Relaxed structures: Fm-3m Co2FeAl(100) on Fm-3m Au(100)

1 cell of Co2FeAl(100) on 2 of Au(100), with [01-1] along [001]; the film is strained by +3.0% and +3.0% in the plane and −3.3% along its normal. The learned potential PET-MAD placed the film on the substrate, for up to three pairs of terminations. DFT then relaxed up to 6 Å on each side of the interface, with the rest of the substrate held and the rest of the film rigid, and the same atoms of each slab alone.

The interface (5 Al, 12 Au, 10 Co and 5 Fe atoms), relaxed in r2SCAN+rVV10:
32
Lattice="2.9074 2.9074 0 -2.9074 2.9074 0 0 0 38.4" pbc="T T F"
Au -1.451 4.355 7.026
Au 1.456 4.355 7.026
Au 0.001 2.9 9.063
Au 0.001 5.807 9.063
Au -1.447 1.457 11.13
Au -1.447 4.364 11.13
Au 0.003 0.003 13.174
Au 0.003 2.91 13.174
Au 1.452 1.454 15.227
Au 1.452 4.362 15.195
Au -0.007 2.904 17.309
Au 2.901 2.904 17.308
Al 1.447 4.358 18.974
Fe 1.447 1.45 19.079
Co -0.007 2.904 20.344
Co 2.901 2.904 20.344
Al 1.447 1.45 21.778
Fe 1.447 4.357 21.778
Co -0.007 2.904 23.131
Co 2.9 2.904 23.131
Fe 1.446 1.45 24.529
Al 1.446 4.357 24.529
Co -0.007 2.904 25.893
Co 2.9 2.904 25.893
Al 1.446 1.45 27.257
Fe 1.446 4.357 27.257
Co -0.007 2.904 28.621
Co 2.9 2.904 28.621
Fe 1.446 1.45 29.985
Al 1.446 4.357 29.985
Co -0.007 2.904 31.348
Co 2.9 2.904 31.348

The strained slab of Fm-3m Co2FeAl(100) alone (5 Al, 10 Co and 5 Fe atoms), relaxed in r2SCAN+rVV10:
20
Lattice="2.9074 2.9074 0 -2.9074 2.9074 0 0 0 25.6" pbc="T T F"
Al 1.441 4.358 6.602
Fe 1.442 1.45 6.686
Co -0.013 2.904 7.894
Co 2.895 2.904 7.894
Al 1.441 1.45 9.363
Fe 1.441 4.357 9.38
Co -0.012 2.904 10.71
Co 2.895 2.904 10.711
Fe 1.441 1.45 12.118
Al 1.441 4.358 12.118
Co -0.012 2.904 13.482
Co 2.895 2.904 13.482
Al 1.441 1.45 14.846
Fe 1.441 4.358 14.846
Co -0.012 2.904 16.21
Co 2.895 2.904 16.21
Fe 1.441 1.45 17.574
Al 1.441 4.358 17.574
Co -0.012 2.904 18.938
Co 2.895 2.904 18.938

The interface (5 Al, 12 Au, 10 Co and 5 Fe atoms), relaxed in r2SCAN+rVV10:
32
Lattice="2.9074 2.9074 0 -2.9074 2.9074 0 0 0 38.4" pbc="T T F"
Au -1.451 4.355 7.078
Au 1.456 4.355 7.078
Au 0.001 2.9 9.115
Au 0.001 5.807 9.115
Au -1.447 1.457 11.183
Au -1.447 4.364 11.183
Au -2.898 2.912 13.222
Au 0.01 2.912 13.214
Au -1.441 1.458 15.255
Au -1.441 4.366 15.255
Au -2.893 2.911 17.306
Au 0.015 2.911 17.319
Co -1.439 1.458 18.997
Co -1.438 4.365 18.997
Al -2.892 2.911 20.381
Fe 0.015 2.911 20.351
Co -1.438 1.458 21.734
Co -1.438 4.365 21.734
Fe -2.892 2.911 23.111
Al 0.016 2.911 23.11
Co -1.438 1.458 24.489
Co -1.438 4.365 24.489
Al -2.892 2.911 25.853
Fe 0.016 2.911 25.853
Co -1.438 1.458 27.217
Co -1.438 4.365 27.217
Fe -2.892 2.911 28.581
Al 0.016 2.911 28.581
Co -1.438 1.458 29.945
Co -1.438 4.365 29.945
Al -2.892 2.911 31.309
Fe 0.016 2.911 31.309

The strained slab of Fm-3m Co2FeAl(100) alone (5 Al, 10 Co and 5 Fe atoms), relaxed in r2SCAN+rVV10:
20
Lattice="2.9074 2.9074 0 -2.9074 2.9074 0 0 0 25.6" pbc="T T F"
Co -1.434 4.363 6.511
Co -1.432 1.457 6.615
Al -2.887 2.91 7.998
Fe 0.021 2.91 7.971
Co -1.433 1.456 9.377
Co -1.433 4.364 9.358
Fe -2.887 2.91 10.743
Al 0.021 2.91 10.74
Co -1.433 1.456 12.118
Co -1.433 4.364 12.118
Al -2.887 2.91 13.482
Fe 0.021 2.91 13.482
Co -1.433 1.456 14.846
Co -1.433 4.364 14.846
Fe -2.887 2.91 16.21
Al 0.021 2.91 16.21
Co -1.433 1.456 17.574
Co -1.433 4.364 17.574
Al -2.887 2.91 18.938
Fe 0.021 2.91 18.938
